Relaxed structures from a DFT study of the aqueous cleavage of the Ta-O bond of TaO(OH)2-OTaO(OH)2 (a cluster model of Ta2O5) by HF2⁻; 3 further explicit waters

They can include metastable forms and fragments. Learned potentials proposed many of the starting structures.

The reactants' complex (2 F, 11 H, 10 O and 2 Ta atoms, charge -1, singlet), relaxed in B3LYP-D4 in a continuum of water:
25
pbc="F F F"
O 2.039 -3.388 -1.554
Ta 0.857 -2.071 -1.389
O 1.532 -0.326 -2.152
O -0.152 -2.357 -3.071
O 1.35 -1.274 0.373
Ta 0.831 0.12 1.566
O 0.665 -0.694 3.131
O 0.799 1.448 -0.327
O -1.248 -0.416 0.97
F -1.323 3.053 0.148
F -2.825 1.359 -0.283
O -0.82 -2.627 -0.383
O -0.304 1.902 2.198
O 2.539 1.032 1.83
H 1.428 -0.194 -3.106
H -0.907 -1.797 -3.304
H 0.053 2.065 -0.482
H -1.835 0.217 0.492
H -2.175 2.177 -0.113
H -1.523 -3.03 -0.914
H -1.256 -1.282 0.458
H -0.749 2.448 1.478
H -0.961 1.76 2.9
H 2.99 0.958 2.683
H 0.995 0.917 -1.15

The products' complex (2 F, 11 H, 10 O and 2 Ta atoms, charge -1, singlet), relaxed in B3LYP-D4 in a continuum of water:
25
pbc="F F F"
O 2.315 -1.287 -2.781
Ta 0.718 -1.854 -1.778
O 0.431 -3.458 -2.845
O -0.665 -0.836 -2.257
O 1.563 -0.394 -0.365
Ta -1.516 0.821 1.693
O -3.062 2.039 1.924
O -1.764 0.367 -0.125
O -0.338 2.345 1.203
F -2.751 -0.528 2.425
F -0.905 1.115 3.56
O -0.002 -0.577 1.729
O 0.291 -2.708 -0.073
O 1.314 2.175 -0.941
H 1.046 -4.208 -2.834
H -2.961 2.98 1.718
H -1.385 -0.077 -0.929
H 1.051 -0.396 0.501
H 0.678 2.324 -0.193
H -0.016 2.96 1.879
H 0.453 -0.692 2.577
H 1.55 0.56 -0.676
H 0.092 -2.141 0.707
H 0.794 2.312 -1.748
H 3.07 -0.841 -2.371

An intermediate (2 F, 11 H, 10 O and 2 Ta atoms, charge -1, singlet), relaxed in B3LYP-D4 in a continuum of water:
25
pbc="F F F"
O 2.445 -0.622 -1.516
Ta 1.475 -1.16 -0.127
O 1.677 -3.118 -0.316
O 2.731 -0.896 1.351
O 0.448 0.513 0.193
Ta -1.126 1.518 0.475
O -1.424 0.373 2.113
O -2.064 0.313 -0.81
O -0.807 2.831 -0.995
F -0.355 2.905 1.647
F -2.925 2.274 0.873
O 1.232 1.746 -2.719
O -0.369 -1.57 -1.344
O -0.019 -1.832 1.612
H 1.105 -3.733 0.167
H 3.616 -0.547 1.176
H -2.983 0.416 -1.094
H -2.185 0.495 2.698
H 0.548 2.082 -2.102
H -0.57 3.753 -0.818
H 1.62 0.965 -2.275
H -0.736 -2.467 -1.306
H -1.13 -0.92 -1.218
H -0.58 -1.072 1.939
H 0.375 -2.248 2.394

An intermediate (2 F, 11 H, 10 O and 2 Ta atoms, charge -1, singlet), relaxed in B3LYP-D4 in a continuum of water:
25
pbc="F F F"
O -2.764 -2.092 -0.355
Ta -1.812 -0.784 0.37
O -3.289 0.5 0.678
O -1.611 -1.458 2.199
O 0.047 -1.313 -0.209
Ta 1.919 -1.321 -0.118
O 2.032 -3.228 -0.51
O 2.296 -0.199 -1.584
O 1.781 -0.384 1.619
F 0.531 1.385 -2.353
F 3.847 -1.451 0.366
O 0.233 2.992 -0.289
O -1.601 0.394 -1.509
O -0.563 0.987 1.349
H -3.08 1.393 0.99
H -1.948 -2.339 2.418
H 0.316 0.614 1.601
H 2.888 -3.679 -0.451
H 0.376 2.469 -1.12
H 2.593 -0.192 2.112
H -0.442 3.65 -0.514
H -2.274 1.079 -1.64
H -0.721 0.766 -1.865
H -0.346 1.755 0.756
H 1.594 0.455 -1.94

An intermediate (2 F, 11 H, 10 O and 2 Ta atoms, charge -1, singlet), relaxed in B3LYP-D4 in a continuum of water:
25
pbc="F F F"
O -0.435 -2.045 2.617
Ta -0.15 -1.511 0.955
O -0.896 -3.061 -0.055
O 1.756 -2.072 0.819
O 0.734 0.44 1.319
Ta 0.688 2.42 0.506
O 1.055 1.777 -1.333
O -1.166 2.065 0.308
O 0.708 4.283 -0.023
F 2.637 2.212 0.821
F 0.613 3.027 2.379
O -1.867 -2.17 -2.452
O 0.229 -0.819 -1.272
O -1.829 -0.391 0.667
H -1.307 -3.78 0.446
H 2.273 -1.799 0.046
H -1.546 1.134 0.426
H 1.955 1.781 -1.692
H -1.606 -2.752 -3.182
H 0.685 5.051 0.566
H -1.626 -2.662 -1.629
H -0.49 -1.065 -1.896
H 0.469 0.131 -1.413
H -2.494 -0.475 1.367
H 1.609 0.281 1.707
